Relaxed structures: Pm-3m AuZn(110) on Cmcm VB(010)

2 cells of AuZn(110) on 3 of VB(010), with [001] along [100]; the film is strained by −0.2% and −3.5% in the plane and +2.6% along its normal. The learned potential PET-MAD placed the film on the substrate, for up to three pairs of terminations. DFT then relaxed up to 6 Å on each side of the interface, with the rest of the substrate held and the rest of the film rigid, and the same atoms of each slab alone.

The interface (12 Au, 18 B, 18 V and 12 Zn atoms), relaxed in r2SCAN+rVV10:
60
Lattice="0 3.0308 0 -8.8656 0 0 0 0 38.4" pbc="T T F"
V -6.65 0 7.239
V -3.695 0 7.239
V -0.74 0 7.239
B -8.127 1.512 7.806
B -5.172 1.512 7.806
B -2.217 1.512 7.806
B -6.65 1.516 8.812
B -3.695 1.516 8.812
B -0.74 1.516 8.812
V -8.126 0 9.493
V -5.171 0 9.493
V -2.216 0 9.493
V -6.649 1.516 11.131
V -3.694 1.516 11.131
V -0.739 1.516 11.131
B -8.127 0 11.798
B -5.172 0 11.798
B -2.216 0 11.798
B -6.649 0 12.804
B -3.694 0 12.804
B -0.739 0 12.804
V -8.127 1.515 13.475
V -5.174 1.515 13.474
V -2.214 1.515 13.474
V -3.694 0 15.131
V -6.654 3.03 15.123
V -0.735 3.03 15.123
B -8.127 1.515 15.84
B -5.176 1.515 15.802
B -2.213 1.515 15.802
B -6.651 1.515 16.77
B -3.695 1.516 16.797
B -0.738 1.515 16.77
V -5.191 0 17.442
V -2.199 0 17.441
V -8.127 3.029 17.542
Zn -3.694 1.514 19.259
Zn -8.128 1.512 19.733
Au -5.966 3.026 19.921
Au -1.424 3.026 19.921
Au -3.697 3.025 21.746
Au -8.127 3.026 22.047
Zn -5.879 1.51 22.195
Zn -1.509 1.51 22.188
Zn -3.605 1.509 24.141
Zn -8.032 1.51 24.317
Au -5.779 3.025 24.42
Au -1.418 3.025 24.416
Zn -5.833 1.509 26.599
Zn -1.401 1.509 26.599
Au -8.05 3.025 26.599
Au -3.617 3.025 26.599
Au -5.836 3.025 28.841
Au -1.403 3.025 28.841
Zn -8.05 1.51 28.881
Zn -3.618 1.51 28.881
Au -8.055 3.022 31.139
Au -3.623 3.022 31.139
Zn -5.838 1.507 31.224
Zn -1.405 1.507 31.224

The strained slab of Pm-3m AuZn(110) alone (12 Au and 12 Zn atoms), relaxed in r2SCAN+rVV10:
24
Lattice="0 3.0308 0 -8.8656 0 0 0 0 25.6" pbc="T T F"
Zn -8.087 1.503 7.098
Zn -3.654 1.503 7.096
Au -5.87 3.018 7.117
Au -1.438 3.019 7.123
Zn -5.865 1.503 9.343
Zn -1.433 1.503 9.349
Au -8.081 3.019 9.467
Au -3.649 3.019 9.466
Zn -8.059 1.503 11.703
Zn -3.627 1.503 11.703
Au -5.843 3.018 11.655
Au -1.411 3.019 11.657
Zn -5.828 1.503 13.928
Zn -1.395 1.503 13.928
Au -8.044 3.019 13.928
Au -3.611 3.019 13.928
Zn -8.045 1.504 16.211
Zn -3.612 1.504 16.211
Au -5.83 3.018 16.171
Au -1.398 3.018 16.171
Au -8.05 3.016 18.469
Au -3.617 3.016 18.469
Zn -5.833 1.5 18.554
Zn -1.4 1.5 18.554

The interface (12 Au, 18 B, 18 V and 12 Zn atoms), relaxed in r2SCAN+rVV10:
60
Lattice="0 3.0308 0 -8.8656 0 0 0 0 38.4" pbc="T T F"
B -6.646 3.029 7.263
B -3.691 3.029 7.263
B -0.736 3.029 7.263
V -8.125 1.515 7.612
V -5.17 1.515 7.612
V -2.214 1.515 7.612
V -6.649 3.03 9.37
V -3.693 3.03 9.37
V -0.738 3.03 9.37
B -8.127 1.514 9.992
B -5.171 1.514 9.992
B -2.216 1.514 9.992
B -6.649 1.515 11.021
B -3.694 1.515 11.021
B -0.739 1.515 11.021
V -8.127 0 11.695
V -5.171 0 11.695
V -2.216 0 11.695
V -6.649 1.515 13.337
V -3.705 1.515 13.314
V -0.727 1.515 13.313
B -8.118 0 14.016
B -5.18 0 14.017
B -2.216 0 13.96
B -3.701 0 15.012
B -0.731 0 15.01
B -6.649 0 15.069
V -2.216 1.515 15.597
V -8.129 1.515 15.729
V -5.169 1.515 15.731
V -3.646 0 17.286
V -0.785 0 17.283
V -6.649 0 17.421
B -2.214 1.515 17.701
B -8.201 1.515 17.972
B -5.101 1.515 17.973
Zn -4.517 0 19.762
Au -6.664 1.515 19.836
Au -2.229 1.515 19.843
Zn -8.807 3.031 19.773
Au -4.441 1.515 22.008
Au -0.012 1.515 22.022
Zn -6.658 0 22.089
Zn -2.222 3.031 22.09
Zn -4.734 0 24.284
Zn -0.307 0 24.289
Au -6.937 1.515 24.334
Au -2.53 1.515 24.336
Zn -6.853 0 26.553
Zn -2.42 0 26.553
Au -4.636 1.515 26.553
Au -0.204 1.515 26.553
Zn -4.637 0 28.835
Zn -0.205 0 28.835
Au -6.856 1.515 28.795
Au -2.423 1.515 28.795
Au -4.642 1.512 31.093
Au -0.209 1.512 31.093
Zn -6.858 3.028 31.178
Zn -2.425 3.028 31.178
